Relaxed crystal structures

KCaAsO4·8H2O (Amm2), relaxed in r2SCAN+rVV10:
{"group": "Amm2", "cell": {"a": 7.055, "b": 7.052, "c": 11.568}, "sites": [["K", "2a", 0, 0, -0.0012], ["Ca", "2a", 0, 0, 0.3077], ["H", "8f", 0.1111, 0.1477, 0.6587], ["H", "8f", 0.2709, 0.1506, 0.482], ["H", "8f", 0.3243, 0.2456, 0.8653], ["H", "8f", 0.3564, 0.1103, 0.2013], ["As", "2b", 0.5, 0, 0.6837], ["O", "4c", 0.2786, 0, 0.1811], ["O", "4c", 0.3005, 0, 0.6021], ["O", "4d", 0, 0.2225, 0.6812], ["O", "4e", 0.5, 0.2009, 0.7642], ["O", "8f", 0.2169, 0.2131, 0.4136]]}

CaSc2O4 (Pnma), relaxed in r2SCAN+rVV10:
{"group": "Pnma", "cell": {"a": 9.401, "b": 3.131, "c": 11.066}, "sites": [["Ca", "4c", 0.7553, 0.25, 0.6528], ["Sc", "4c", 0.4201, 0.25, 0.1072], ["Sc", "4c", 0.429, 0.25, 0.6121], ["O", "4c", 0.2082, 0.25, 0.1725], ["O", "4c", 0.1242, 0.25, 0.4764], ["O", "4c", 0.5211, 0.25, 0.7839], ["O", "4c", 0.4202, 0.25, 0.424]]}

CaCl2F8 (P4/mcc), relaxed in r2SCAN+rVV10:
{"group": "P4/mcc", "cell": {"a": 5.707, "c": 10.163}, "sites": [["Ca", "2a", 0, 0, 0.25], ["Cl", "4e", 0, 0.5, 0], ["F", "16n", 0.134, 0.3189, 0.1258]]}

CaBr2F8 (P4/mcc), relaxed in r2SCAN+rVV10:
{"group": "P4/mcc", "cell": {"a": 5.935, "c": 10.415}, "sites": [["Ca", "2a", 0, 0, 0.25], ["Br", "4e", 0, 0.5, 0], ["F", "16n", 0.1244, 0.3073, 0.1287]]}

SrCaCl4F16 (P422), relaxed in r2SCAN+rVV10:
{"group": "P422", "cell": {"a": 5.753, "c": 10.463}, "sites": [["Ca", "1a", 0, 0, 0], ["Sr", "1b", 0, 0, 0.5], ["Cl", "4i", 0, 0.5, 0.2401], ["F", "8p", 0.1349, 0.3194, 0.1187], ["F", "8p", 0.1359, 0.3256, 0.3633]]}

Ca(BrO3)2 (P-3), relaxed in r2SCAN+rVV10:
{"group": "P-3", "cell": {"a": 5.493, "c": 5.33}, "sites": [["Ca", "1a", 0, 0, 0], ["Br", "2d", "1/3", "2/3", 0.3767], ["O", "6g", 0.3135, 0.3807, 0.25]]}

BaCaCl4F16 (P422), relaxed in r2SCAN+rVV10:
{"group": "P422", "cell": {"a": 5.782, "c": 10.91}, "sites": [["Ca", "1a", 0, 0, 0], ["Ba", "1b", 0, 0, 0.5], ["Cl", "4i", 0, 0.5, 0.2286], ["F", "8p", 0.1357, 0.3201, 0.1126], ["F", "8p", 0.1372, 0.3298, 0.3474]]}

BaCaCl4F16 (I-4), relaxed in r2SCAN+rVV10:
{"group": "I-4", "cell": {"a": 8.875, "c": 7.836}, "sites": [["Ba", "2a", 0, 0, 0], ["Ca", "2c", 0, 0.5, 0.25], ["Cl", "8g", 0.2196, 0.158, 0.3795], ["F", "8g", 0.1873, -0.0194, 0.2791], ["F", "8g", 0.0484, 0.238, 0.2623], ["F", "8g", 0.2423, 0.3397, 0.4832], ["F", "8g", 0.3836, 0.0891, 0.4766]]}

Ca2Si (P-62m), relaxed in r2SCAN+rVV10:
{"group": "P-62m", "cell": {"a": 7.863, "c": 4.622}, "sites": [["Ca", "3f", 0.2568, 0, 0], ["Ca", "3g", 0.5825, 0, 0.5], ["Si", "2c", "1/3", "2/3", 0], ["Si", "1b", 0, 0, 0.5]]}

Ca2Si (P4/n), relaxed in r2SCAN+rVV10:
{"group": "P4/n", "origin": 2, "cell": {"a": 11.285, "c": 6.98}, "sites": [["Si", "8g", 0.114, 0.5799, 0.2456], ["Si", "2c", 0.25, 0.25, 0.8378], ["Ca", "8g", 0.1514, 0.465, 0.6324], ["Ca", "8g", 0.3399, 0.4572, 0.0832], ["Ca", "2a", 0.25, 0.75, 0], ["Ca", "2b", 0.25, 0.75, 0.5]]}
